Relaxed structures: Fm-3m Al(111) on P63/mmc Tl(0001)

19 cells of Al(111) on 12 of Tl(0001), with [5-3-2] along [1-100]; the film is strained by −1.1% and −1.1% in the plane and +1.1% along its normal. The learned potential PET-MAD placed the film on the substrate, for up to three pairs of terminations. DFT then relaxed up to 6 Å on each side of the interface, with the rest of the substrate held and the rest of the film rigid, and the same atoms of each slab alone.

The strained slab of Fm-3m Al(111) alone (Al114), relaxed in r2SCAN+rVV10:
114
Lattice="0 12.1204 0 -10.4966 -6.0602 0 0 0 25.6" pbc="T T F"
Al -9.399 -4.328 6.989
Al -8.294 -1.777 6.989
Al -5.532 -1.458 6.989
Al -2.77 -1.139 6.989
Al -9.952 0.456 6.989
Al -7.189 0.775 6.989
Al -4.427 1.094 6.989
Al -1.665 1.413 6.989
Al -8.847 3.008 6.989
Al -6.084 3.327 6.989
Al -3.322 3.646 6.989
Al -0.56 3.965 6.989
Al -7.742 5.559 6.989
Al -4.979 5.878 6.989
Al -2.217 6.197 6.989
Al -6.637 8.111 6.989
Al -3.875 8.43 6.989
Al -1.112 8.749 6.989
Al -0.007 11.301 6.989
Al -9.581 -2.736 9.325
Al -6.818 -2.417 9.325
Al -4.056 -2.098 9.325
Al -8.476 -0.184 9.325
Al -5.713 0.135 9.325
Al -2.951 0.454 9.325
Al -0.189 0.773 9.325
Al -10.133 2.049 9.325
Al -7.371 2.368 9.325
Al -4.609 2.687 9.325
Al -1.846 3.006 9.325
Al -9.028 4.6 9.325
Al -6.266 4.919 9.325
Al -3.504 5.238 9.325
Al -0.741 5.557 9.325
Al -7.923 7.152 9.325
Al -5.161 7.471 9.325
Al -2.399 7.79 9.325
Al -1.294 10.342 9.325
Al -8.11 -3.372 11.64
Al -5.348 -3.053 11.64
Al -9.767 -1.139 11.64
Al -7.005 -0.82 11.64
Al -4.243 -0.501 11.64
Al -1.48 -0.182 11.64
Al -8.662 1.412 11.64
Al -5.9 1.731 11.64
Al -3.138 2.05 11.64
Al -0.375 2.369 11.64
Al -10.319 3.645 11.64
Al -7.557 3.964 11.64
Al -4.795 4.283 11.64
Al -2.033 4.602 11.64
Al -9.215 6.197 11.64
Al -6.452 6.516 11.64
Al -3.69 6.835 11.64
Al -0.928 7.154 11.64
Al -2.585 9.386 11.64
Al -9.399 -4.329 13.961
Al -8.294 -1.777 13.961
Al -5.532 -1.458 13.961
Al -2.769 -1.139 13.961
Al -9.951 0.456 13.961
Al -7.189 0.775 13.961
Al -4.427 1.093 13.961
Al -1.665 1.412 13.961
Al -8.846 3.007 13.961
Al -6.084 3.326 13.961
Al -3.322 3.645 13.961
Al -0.56 3.964 13.961
Al -7.741 5.559 13.961
Al -4.979 5.878 13.961
Al -2.217 6.197 13.961
Al -6.637 8.111 13.961
Al -3.874 8.43 13.961
Al -1.112 8.748 13.961
Al -0.007 11.3 13.961
Al -9.581 -2.738 16.276
Al -6.818 -2.419 16.276
Al -4.056 -2.1 16.276
Al -8.476 -0.187 16.276
Al -5.713 0.132 16.276
Al -2.951 0.451 16.276
Al -0.189 0.77 16.276
Al -10.133 2.046 16.276
Al -7.371 2.365 16.276
Al -4.608 2.684 16.276
Al -1.846 3.003 16.276
Al -9.028 4.598 16.276
Al -6.266 4.917 16.276
Al -3.503 5.236 16.276
Al -0.741 5.554 16.276
Al -7.923 7.149 16.276
Al -5.161 7.468 16.276
Al -2.399 7.787 16.276
Al -1.294 10.339 16.276
Al -8.11 -3.383 18.61
Al -5.348 -3.064 18.61
Al -9.768 -1.15 18.61
Al -7.006 -0.831 18.61
Al -4.243 -0.512 18.61
Al -1.481 -0.193 18.61
Al -8.663 1.402 18.61
Al -5.901 1.721 18.61
Al -3.138 2.04 18.61
Al -0.376 2.358 18.61
Al -10.32 3.634 18.61
Al -7.558 3.953 18.61
Al -4.796 4.272 18.61
Al -2.033 4.591 18.61
Al -9.215 6.186 18.61
Al -6.453 6.505 18.61
Al -3.691 6.824 18.61
Al -0.928 7.143 18.61
Al -2.586 9.376 18.61
